Relaxed structures from a DFT study of these cases:
- Co (P63/mmc)
- pseudomorphic Co on Rh(110)

They can include metastable forms and reference structures, such as a clean host or a free molecule. Learned potentials proposed many of the starting structures, and made any amorphous part.

Whole layers (CoRh11, net moment 4.3 μB), relaxed in r2SCAN+rVV10 with the first 3 atoms held:
12
Lattice="2.6787 0 0 0 3.7882 0 0 0 35.4" pbc="T T F"
Rh 0 0 2
Rh 1.339 1.894 3.339
Rh 0 0 4.679
Rh 1.339 1.894 6.031
Rh 0 0 7.347
Rh 1.339 1.894 8.688
Rh 0 0 10.031
Rh 1.339 1.894 11.36
Rh 0 0 12.705
Rh 1.339 1.894 14.03
Rh 0 0 15.476
Co 1.339 1.894 16.496

Whole layers (CoRh11, net moment 2.6 μB), relaxed in PBEsol with the first 3 atoms held:
12
Lattice="2.673 0 0 0 3.7802 0 0 0 35.3253" pbc="T T F"
Rh 0 0 1.996
Rh 1.337 1.89 3.332
Rh 0 0 4.669
Rh 1.337 1.89 6.014
Rh 0 0 7.329
Rh 1.337 1.89 8.664
Rh 0 0 10.008
Rh 1.337 1.89 11.341
Rh 0 0 12.675
Rh 1.337 1.89 13.999
Rh 0 0 15.433
Co 1.337 1.89 16.437

Whole layers (CoRh11, net moment 2.7 μB), relaxed in rev-vdW-DF2 with the first 3 atoms held:
12
Lattice="2.6953 0 0 0 3.8117 0 0 0 35.6195" pbc="T T F"
Rh 0 0 2.012
Rh 1.348 1.906 3.36
Rh 0 0 4.708
Rh 1.348 1.906 6.065
Rh 0 0 7.39
Rh 1.348 1.906 8.735
Rh 0 0 10.09
Rh 1.348 1.906 11.434
Rh 0 0 12.779
Rh 1.348 1.906 14.114
Rh 0 0 15.562
Co 1.348 1.906 16.581

Whole layers (CoRh11, net moment 3 μB), relaxed in RPBE with the first 3 atoms held:
12
Lattice="2.725 0 0 0 3.8538 0 0 0 36.0131" pbc="T T F"
Rh 0 0 2.035
Rh 1.363 1.927 3.397
Rh 0 0 4.76
Rh 1.363 1.927 6.134
Rh 0 0 7.471
Rh 1.363 1.927 8.831
Rh 0 0 10.201
Rh 1.363 1.927 11.558
Rh 0 0 12.918
Rh 1.363 1.927 14.272
Rh 0 0 15.741
Co 1.363 1.927 16.769

Whole layers (Co2Rh11, net moment 4.2 μB), relaxed in PBEsol with the first 3 atoms held:
13
Lattice="2.673 0 0 0 3.7802 0 0 0 35.3253" pbc="T T F"
Rh 0 0 1.996
Rh 1.337 1.89 3.332
Rh 0 0 4.669
Rh 1.337 1.89 6.015
Rh 0 0 7.319
Rh 1.337 1.89 8.668
Rh 0 3.78 10.001
Rh 1.337 1.889 11.332
Rh 0.001 3.779 12.682
Rh 1.337 1.889 14.027
Rh 0.001 3.779 15.344
Co 1.337 1.889 16.696
Co 2.667 3.779 17.667

Whole layers (Co2Rh11, net moment 4.3 μB), relaxed in rev-vdW-DF2 with the first 3 atoms held:
13
Lattice="2.6953 0 0 0 3.8117 0 0 0 35.6195" pbc="T T F"
Rh 0 0 2.012
Rh 1.348 1.906 3.36
Rh 0 0 4.708
Rh 1.348 1.906 6.067
Rh 0.001 0 7.38
Rh 1.349 1.906 8.74
Rh 0.002 3.811 10.084
Rh 1.35 1.905 11.425
Rh 0.003 3.811 12.787
Rh 1.351 1.905 14.143
Rh 0.003 3.811 15.473
Co 1.351 1.905 16.836
Co 2.693 3.81 17.82

Whole layers (Co2Rh11, net moment 4.7 μB), relaxed in RPBE with the first 3 atoms held:
13
Lattice="2.725 0 0 0 3.8538 0 0 0 36.0131" pbc="T T F"
Rh 0 0 2.035
Rh 1.363 1.927 3.397
Rh 0 0 4.76
Rh 1.363 1.927 6.136
Rh 0 0 7.463
Rh 1.363 1.927 8.836
Rh 0.001 0 10.197
Rh 1.363 1.927 11.552
Rh 0 0 12.928
Rh 1.362 1.927 14.302
Rh 2.724 0 15.653
Co 1.362 1.927 17.028
Co 2.714 0 18.029

Whole layers (Co2Rh11, net moment 6.1 μB), relaxed in r2SCAN+rVV10 with the first 3 atoms held:
13
Lattice="2.6787 0 0 0 3.7882 0 0 0 35.4" pbc="T T F"
Rh 0 0 2
Rh 1.339 1.894 3.339
Rh 0 0 4.679
Rh 1.339 1.894 6.031
Rh 2.678 0 7.337
Rh 1.338 1.894 8.688
Rh 2.678 0 10.026
Rh 1.339 1.894 11.355
Rh 2.676 0 12.709
Rh 1.338 1.894 14.067
Rh 0.009 0 15.391
Co 1.297 1.894 16.738
Co 2.665 0 17.733

Whole layers (Co2Rh11, net moment 6.4 μB), relaxed in r2SCAN+rVV10 with the first 3 atoms held:
13
Lattice="2.6787 0 0 0 3.7882 0 0 0 35.4" pbc="T T F"
Rh 0 0 2
Rh 1.339 1.894 3.339
Rh 0 0 4.679
Rh 1.339 1.894 6.031
Rh 0 0 7.339
Rh 1.339 1.894 8.687
Rh 0 0 10.03
Rh 1.339 1.894 11.35
Rh 0 0 12.715
Rh 1.339 1.894 14.028
Rh 0 0 15.465
Co 1.339 1.894 16.534
Co 1.339 0 17.768

Whole layers (Co2Rh11, net moment 6.3 μB), relaxed in r2SCAN+rVV10 with the first 3 atoms held:
13
Lattice="2.6787 0 0 0 3.7882 0 0 0 35.4" pbc="T T F"
Rh 0 0 2
Rh 1.339 1.894 3.339
Rh 0 0 4.679
Rh 1.339 1.894 6.033
Rh 0 0 7.336
Rh 1.339 1.894 8.694
Rh 0 0 10.025
Rh 1.339 1.894 11.36
Rh 0 0 12.708
Rh 1.339 1.894 14.066
Rh 0 0 15.338
Co 0 1.894 16.929
Co 1.339 0 17.472

Whole layers (Co2Rh11, net moment 5.9 μB), relaxed in r2SCAN+rVV10 with the first 3 atoms held:
13
Lattice="2.6787 0 0 0 3.7882 0 0 0 35.4" pbc="T T F"
Rh 0 0 2
Rh 1.339 1.894 3.339
Rh 0 0 4.679
Rh 1.339 1.894 6.031
Rh 0 0 7.336
Rh 1.339 1.894 8.691
Rh 0 0 10.024
Rh 1.339 1.894 11.358
Rh 0 0 12.7
Rh 1.339 1.894 14.081
Rh 0 0 15.334
Co 0 1.894 16.801
Co 0 0 17.999

Whole layers (Co2Rh11, net moment 6.1 μB), relaxed in r2SCAN+rVV10 with the first 3 atoms held:
13
Lattice="2.6787 0 0 0 3.7882 0 0 0 35.4" pbc="T T F"
Rh 0 0 2
Rh 1.339 1.894 3.339
Rh 0 0 4.679
Rh 1.339 1.894 6.032
Rh 0 0 7.337
Rh 1.34 1.894 8.688
Rh 2.678 3.788 10.027
Rh 1.338 1.894 11.354
Rh 0.001 3.788 12.709
Rh 1.34 1.894 14.067
Rh 2.668 0 15.389
Co 1.381 1.895 16.739
Co 0.014 0.001 17.731

Whole layers (Co3Rh11, net moment 5.8 μB), relaxed in PBEsol with the first 3 atoms held:
14
Lattice="2.673 0 0 0 3.7802 0 0 0 35.3253" pbc="T T F"
Rh 0 0 1.996
Rh 1.337 1.89 3.332
Rh 0 0 4.669
Rh 1.336 1.89 6.016
Rh 2.672 0 7.322
Rh 1.335 1.89 8.665
Rh 2.671 0 10.003
Rh 1.334 1.89 11.331
Rh 2.671 0 12.679
Rh 1.334 1.89 14.016
Rh 2.671 0 15.375
Co 1.335 1.89 16.579
Co 2.672 0 17.877
Co 1.337 1.89 18.766

Whole layers (Co3Rh11, net moment 5.8 μB), relaxed in rev-vdW-DF2 with the first 3 atoms held:
14
Lattice="2.6953 0 0 0 3.8117 0 0 0 35.6195" pbc="T T F"
Rh 0 0 2.012
Rh 1.348 1.906 3.36
Rh 0 0 4.708
Rh 1.347 1.906 6.067
Rh 2.695 3.811 7.384
Rh 1.347 1.905 8.737
Rh 2.695 3.811 10.086
Rh 1.347 1.905 11.424
Rh 0 0 12.785
Rh 1.348 1.906 14.132
Rh 0 0 15.506
Co 1.348 1.906 16.718
Co 0.002 0 18.03
Co 1.352 1.906 18.927

Whole layers (Co3Rh11, net moment 6.1 μB), relaxed in RPBE with the first 3 atoms held:
14
Lattice="2.725 0 0 0 3.8538 0 0 0 36.0131" pbc="T T F"
Rh 0 0 2.035
Rh 1.363 1.927 3.397
Rh 0 0 4.76
Rh 1.363 1.927 6.135
Rh 0 0 7.466
Rh 1.363 1.927 8.833
Rh 0.001 0 10.197
Rh 1.363 1.927 11.551
Rh 0.001 0 12.925
Rh 1.363 1.927 14.289
Rh 0.001 0 15.683
Co 1.363 1.927 16.918
Co 0.001 0 18.244
Co 1.365 1.927 19.163

Whole layers (Co3Rh11, net moment 8 μB), relaxed in r2SCAN+rVV10 with the first 3 atoms held:
14
Lattice="2.6787 0 0 0 3.7882 0 0 0 35.4" pbc="T T F"
Rh 0 0 2
Rh 1.339 1.894 3.339
Rh 0 0 4.679
Rh 1.339 1.894 6.03
Rh 2.678 0 7.343
Rh 1.339 1.894 8.686
Rh 2.677 0 10.026
Rh 1.339 1.894 11.357
Rh 0.001 0 12.706
Rh 1.332 1.894 14.049
Rh 0.003 0 15.43
Co 1.377 1.894 16.621
Co 0.333 0 17.931
Co 1.655 1.894 18.832

Whole layers (Co3Rh11, net moment 8 μB), relaxed in r2SCAN+rVV10 with the first 3 atoms held:
14
Lattice="2.6787 0 0 0 3.7882 0 0 0 35.4" pbc="T T F"
Rh 0 0 2
Rh 1.339 1.894 3.339
Rh 0 0 4.679
Rh 1.339 1.894 6.031
Rh 0 0 7.343
Rh 1.339 1.894 8.687
Rh 0 0 10.027
Rh 1.339 1.894 11.355
Rh 0 0 12.714
Rh 1.339 1.894 14.034
Rh 0 0 15.479
Co 1.339 1.894 16.534
Co 1.339 0 17.853
Co 1.339 1.894 19.053

Whole layers (Co3Rh11, net moment 8.3 μB), relaxed in r2SCAN+rVV10 with the first 3 atoms held:
14
Lattice="2.6787 0 0 0 3.7882 0 0 0 35.4" pbc="T T F"
Rh 0 0 2
Rh 1.339 1.894 3.339
Rh 0 0 4.679
Rh 1.339 1.894 6.032
Rh 0 0 7.343
Rh 1.339 1.894 8.694
Rh 0 0 10.027
Rh 1.339 1.894 11.367
Rh 0 0 12.7
Rh 1.339 1.894 14.079
Rh 0 0 15.339
Co 0 1.894 16.862
Co 1.339 0 17.574
Co 1.339 1.894 18.916

Whole layers (Co3Rh11, net moment 8 μB), relaxed in r2SCAN+rVV10 with the first 3 atoms held:
14
Lattice="2.6787 0 0 0 3.7882 0 0 0 35.4" pbc="T T F"
Rh 0 0 2
Rh 1.339 1.894 3.339
Rh 0 0 4.679
Rh 1.34 1.894 6.03
Rh 0 0 7.343
Rh 1.339 1.894 8.686
Rh 0.001 0 10.026
Rh 1.339 1.894 11.357
Rh 2.677 0 12.706
Rh 1.345 1.894 14.049
Rh 2.674 0 15.43
Co 1.301 1.894 16.621
Co 2.345 0 17.931
Co 1.024 1.894 18.832

Whole layers (Co3Rh11, net moment 8.2 μB), relaxed in r2SCAN+rVV10 with the first 3 atoms held:
14
Lattice="2.6787 0 0 0 3.7882 0 0 0 35.4" pbc="T T F"
Rh 0 0 2
Rh 1.339 1.894 3.339
Rh 0 0 4.679
Rh 1.339 1.894 6.031
Rh 0 0 7.342
Rh 1.339 1.894 8.693
Rh 0 0 10.024
Rh 1.339 1.894 11.366
Rh 0 0 12.697
Rh 1.339 1.894 14.072
Rh 0 0 15.347
Co 0 1.894 16.738
Co 0 0 18.16
Co 1.339 1.894 18.695

Whole layers (Co3Rh11, net moment 7.9 μB), relaxed in r2SCAN+rVV10 with the first 3 atoms held:
14
Lattice="2.6787 0 0 0 3.7882 0 0 0 35.4" pbc="T T F"
Rh 0 0 2
Rh 1.339 1.894 3.339
Rh 0 0 4.679
Rh 1.339 1.894 6.032
Rh 2.677 0 7.343
Rh 1.338 1.894 8.684
Rh 2.676 0 10.03
Rh 1.337 1.894 11.351
Rh 2.676 0 12.716
Rh 1.336 1.894 14.034
Rh 2.675 0 15.488
Co 1.336 1.894 16.525
Co 1.335 0 17.87
Co 2.675 1.894 18.491

Whole layers (Co3Rh11, net moment 5.7 μB), relaxed in PBEsol with the first 3 atoms held:
14
Lattice="2.673 0 0 0 3.7802 0 0 0 35.3253" pbc="T T F"
Rh 0 0 1.996
Rh 1.337 1.89 3.332
Rh 0 0 4.669
Rh 1.337 1.89 6.016
Rh 0.002 0 7.324
Rh 1.34 1.89 8.662
Rh 0.004 0 10.007
Rh 1.341 1.89 11.325
Rh 0.005 0 12.684
Rh 1.341 1.89 14
Rh 0.004 0 15.43
Co 1.34 1.89 16.464
Co 1.34 0 17.802
Co 0.004 1.89 18.433

Whole layers (Co3Rh11, net moment 5.8 μB), relaxed in rev-vdW-DF2 with the first 3 atoms held:
14
Lattice="2.6953 0 0 0 3.8117 0 0 0 35.6195" pbc="T T F"
Rh 0 0 2.012
Rh 1.348 1.906 3.36
Rh 0 0 4.708
Rh 1.348 1.906 6.068
Rh 0.002 0 7.385
Rh 1.351 1.906 8.735
Rh 0.004 0 10.092
Rh 1.352 1.906 11.42
Rh 0.004 0 12.791
Rh 1.352 1.906 14.118
Rh 0.004 0 15.561
Co 1.351 1.906 16.606
Co 1.351 0 17.958
Co 0.003 1.906 18.598

Whole layers (Co3Rh11, net moment 6.2 μB), relaxed in RPBE with the first 3 atoms held:
14
Lattice="2.725 0 0 0 3.8538 0 0 0 36.0131" pbc="T T F"
Rh 0 0 2.035
Rh 1.363 1.927 3.397
Rh 0 0 4.76
Rh 1.364 1.927 6.137
Rh 0.003 0 7.467
Rh 1.367 1.927 8.83
Rh 0.005 0 10.203
Rh 1.369 1.927 11.545
Rh 0.007 0 12.932
Rh 1.369 1.927 14.275
Rh 0.007 0 15.741
Co 1.369 1.927 16.802
Co 1.369 0 18.179
Co 0.006 1.927 18.828

Whole layers (CoRh11, net moment 5.3 μB), relaxed in r2SCAN+rVV10 with the first 3 atoms held:
12
Lattice="2.6787 0 0 0 3.7882 0 0 0 35.4" pbc="T T F"
Rh 0 0 2
Rh 1.339 1.894 3.339
Rh 0 0 4.679
Rh 1.339 1.894 6.026
Rh 0 0 7.346
Rh 1.339 1.894 8.682
Rh 0 0 10.024
Rh 1.339 1.894 11.377
Rh 0 0 12.721
Rh 1.339 1.894 14.045
Co 0 0 15.417
Rh 1.339 1.894 16.554

Whole layers (CoRh11, net moment 2.9 μB), relaxed in PBEsol with the first 3 atoms held:
12
Lattice="2.673 0 0 0 3.7802 0 0 0 35.3253" pbc="T T F"
Rh 0 0 1.996
Rh 1.337 1.89 3.332
Rh 0 0 4.669
Rh 1.337 1.89 6.012
Rh 0 0 7.328
Rh 1.337 1.89 8.659
Rh 0 0 10.005
Rh 1.337 1.89 11.352
Rh 0 0 12.686
Rh 1.337 1.89 14.005
Co 0 0 15.33
Rh 1.337 1.89 16.478

Whole layers (CoRh11, net moment 3 μB), relaxed in rev-vdW-DF2 with the first 3 atoms held:
12
Lattice="2.6953 0 0 0 3.8117 0 0 0 35.6195" pbc="T T F"
Rh 0 0 2.012
Rh 1.348 1.906 3.36
Rh 0 0 4.708
Rh 1.348 1.906 6.063
Rh 0 0 7.389
Rh 1.348 1.906 8.732
Rh 0 0 10.088
Rh 1.348 1.906 11.446
Rh 0 0 12.791
Rh 1.348 1.906 14.122
Co 0 0 15.459
Rh 1.348 1.906 16.622

Whole layers (CoRh11, net moment 3.5 μB), relaxed in RPBE with the first 3 atoms held:
12
Lattice="2.725 0 0 0 3.8538 0 0 0 36.0131" pbc="T T F"
Rh 0 0 2.035
Rh 1.363 1.927 3.397
Rh 0 0 4.76
Rh 1.363 1.927 6.132
Rh 0 0 7.471
Rh 1.363 1.927 8.828
Rh 0 0 10.2
Rh 1.363 1.927 11.574
Rh 0 0 12.933
Rh 1.363 1.927 14.284
Co 0 0 15.644
Rh 1.363 1.927 16.821
